Relaxed structures: Cc Ga2S3(010) on P63/mmc MoTe2(0001)

1 cell of Ga2S3(010) on 6 of MoTe2(0001), with [001] along [11-20]; the film is strained by +2.1% and −4.3% in the plane and +1.1% along its normal. The learned potential PET-MAD placed the film on the substrate, for up to three pairs of terminations. DFT then relaxed up to 6 Å on each side of the interface, with the rest of the substrate held and the rest of the film rigid, and the same atoms of each slab alone.

The interface (24 Ga, 24 Mo, 36 S and 48 Te atoms), relaxed in r2SCAN+rVV10:
132
Lattice="-7.0916 0 0 1.7729 -9.2123 0 0 0 64" pbc="T T F"
Te -3.551 -8.189 7.623
Te -0.005 -8.189 7.623
Te -5.324 -5.118 7.623
Te -1.778 -5.118 7.623
Te -3.551 -2.047 7.623
Te -0.005 -2.047 7.623
Mo -5.326 -7.164 9.413
Mo -1.78 -7.164 9.413
Mo -3.553 -4.094 9.413
Mo -0.007 -4.094 9.413
Mo -5.326 -1.023 9.413
Mo -1.78 -1.023 9.413
Te -3.552 -8.189 11.206
Te -0.006 -8.189 11.206
Te -5.325 -5.118 11.206
Te -1.779 -5.118 11.206
Te -3.552 -2.047 11.206
Te -0.006 -2.047 11.206
Te -5.319 -7.165 14.684
Te -1.773 -7.165 14.684
Te -3.546 -4.094 14.684
Te 0 -4.094 14.684
Te -5.319 -1.024 14.684
Te -1.773 -1.024 14.684
Mo -3.546 -8.189 16.48
Mo 0 -8.189 16.48
Mo -5.319 -5.118 16.48
Mo -1.773 -5.118 16.48
Mo -3.546 -2.047 16.48
Mo 0 -2.047 16.48
Te -5.319 -7.165 18.275
Te -1.773 -7.165 18.275
Te -3.546 -4.094 18.275
Te 0 -4.094 18.275
Te -5.319 -1.024 18.275
Te -1.773 -1.024 18.275
Te -3.546 -8.189 21.804
Te 0 -8.189 21.804
Te -5.319 -5.118 21.804
Te -1.773 -5.118 21.804
Te -3.546 -2.047 21.804
Te 0 -2.047 21.804
Mo -5.319 -7.165 23.599
Mo -1.773 -7.165 23.599
Mo -3.546 -4.094 23.599
Mo 0 -4.094 23.599
Mo -5.319 -1.024 23.599
Mo -1.773 -1.024 23.599
Te -3.546 -8.189 25.395
Te 0 -8.189 25.395
Te -5.319 -5.118 25.395
Te -1.773 -5.118 25.395
Te -3.546 -2.047 25.395
Te 0 -2.047 25.395
Te -5.323 -7.175 28.91
Te -1.781 -7.169 28.91
Te -3.566 -4.091 28.9
Te 0.005 -4.12 28.876
Te -5.32 -1.024 28.89
Te -1.789 -1.021 28.921
Mo -3.557 -8.2 30.706
Mo -0.003 -8.17 30.716
Mo -5.326 -5.131 30.703
Mo -1.782 -5.1 30.677
Mo -3.577 -2.056 30.708
Mo 0.011 -2.083 30.662
Te -1.741 -1.054 32.438
Te -5.316 -7.167 32.517
Te -1.788 -7.125 32.481
Te -3.554 -4.104 32.497
Te -0.007 -4.107 32.491
Te -5.363 -1.051 32.477
S -3.793 -0.024 35.155
Ga -1.829 -0.765 35.353
S -0.156 -1.364 36.516
S -4.067 -7.345 37.117
Ga -2.14 -8.629 37.426
S -0.36 -7.428 37.923
Ga 1.387 -8.8 37.981
S -4.202 -1.446 38.25
S -5.98 -4.351 38.255
Ga -4.397 -5.745 38.702
S -5.009 -8.989 40.212
S -2.953 -5.998 40.273
S -1.479 -2.793 40.255
Ga -4.787 -0.988 40.318
Ga 0.485 -4.07 40.394
S -1.466 -8.893 41.441
Ga -3.047 -4.07 41.353
S 0.335 -6.002 41.463
Ga -1.259 -0.889 41.514
S -5.015 -2.865 41.603
S -4.081 -7.403 43.485
Ga -0.339 -5.493 43.487
S -2.326 -4.27 43.546
S -0.533 -1.39 43.533
Ga -2.119 -8.676 43.665
Ga 1.431 -8.676 44.567
S -0.535 -7.409 44.746
Ga -3.883 -5.489 44.748
S -5.873 -4.271 44.686
S -4.085 -1.39 44.699
S -1.421 -2.797 46.724
Ga -4.771 -0.887 46.725
S -4.985 -8.877 46.784
S -3.193 -5.996 46.772
Ga 0.54 -4.07 46.903
Ga -3.002 -4.069 47.805
S -1.441 -8.878 47.924
S 0.348 -5.997 47.937
S -4.968 -2.803 47.984
Ga -1.224 -0.882 47.986
S -4.115 -7.43 49.925
Ga -0.314 -5.459 49.959
S -2.309 -4.245 50.036
S -0.545 -1.352 50.016
Ga -2.163 -8.678 50.115
Ga 1.35 -8.638 51.107
S -0.62 -7.363 51.203
Ga -3.832 -5.539 51.173
S -5.835 -4.323 51.232
S -3.853 -1.363 51.262
Ga -5.34 -1.121 52.806
S -5.134 -8.921 53.238
S -1.459 -2.864 53.232
S -3.48 -5.917 53.379
Ga 0.351 -4.171 53.429
Ga -3.187 -3.767 54.328
S 0.423 -6.173 54.471
S -5.192 -2.686 54.454
Ga -1.669 -5.908 54.892
S -2.714 -4.707 56.361

The strained slab of Cc Ga2S3(010) alone (24 Ga and 36 S atoms), relaxed in r2SCAN+rVV10:
60
Lattice="-7.0916 0 0 1.7729 -9.2123 0 0 0 34.56" pbc="T T F"
S -3.854 -0.319 6.55
Ga -1.896 -0.272 7.414
S -0.226 -1.417 8.185
Ga -2.402 -8.834 8.731
S -4.157 -7.368 8.709
S -0.358 -7.731 8.997
Ga 1.49 -8.948 9.682
S -6.081 -4.527 9.901
S -4.245 -1.5 9.907
Ga -4.395 -5.794 10.339
S -5.027 -8.942 11.913
S -2.901 -5.994 11.87
S -1.472 -2.795 11.901
Ga 0.484 -4.091 12.033
Ga -4.795 -0.969 11.953
Ga -3.04 -4.083 12.992
S -1.473 -8.898 13.094
S 0.349 -6.01 13.13
S -5.012 -2.874 13.219
Ga -1.274 -0.908 13.176
S -4.09 -7.416 15.14
Ga -0.348 -5.506 15.142
S -2.335 -4.283 15.201
S -0.542 -1.403 15.188
Ga -2.129 -8.689 15.32
Ga 1.421 -8.688 16.222
S -5.883 -4.284 16.341
S -0.545 -7.422 16.401
Ga -3.892 -5.501 16.403
S -4.094 -1.403 16.354
S -4.994 -8.889 18.439
S -3.202 -6.009 18.427
S -1.431 -2.81 18.379
Ga -4.78 -0.899 18.38
Ga 0.531 -4.083 18.558
Ga -3.011 -4.082 19.46
S -1.45 -8.89 19.579
S 0.338 -6.01 19.592
S -4.977 -2.815 19.639
Ga -1.233 -0.895 19.641
S -4.124 -7.443 21.58
Ga -0.323 -5.472 21.614
S -2.318 -4.258 21.691
S -0.554 -1.365 21.671
Ga -2.173 -8.691 21.77
Ga 1.341 -8.651 22.762
Ga -3.841 -5.552 22.828
S -0.629 -7.376 22.858
S -5.844 -4.336 22.887
S -3.862 -1.375 22.917
Ga -5.35 -1.134 24.461
S -5.144 -8.934 24.893
S -1.468 -2.877 24.887
S -3.489 -5.93 25.034
Ga 0.341 -4.184 25.084
Ga -3.197 -3.78 25.983
S 0.414 -6.186 26.126
S -5.202 -2.699 26.109
Ga -1.678 -5.92 26.547
S -2.723 -4.72 28.016
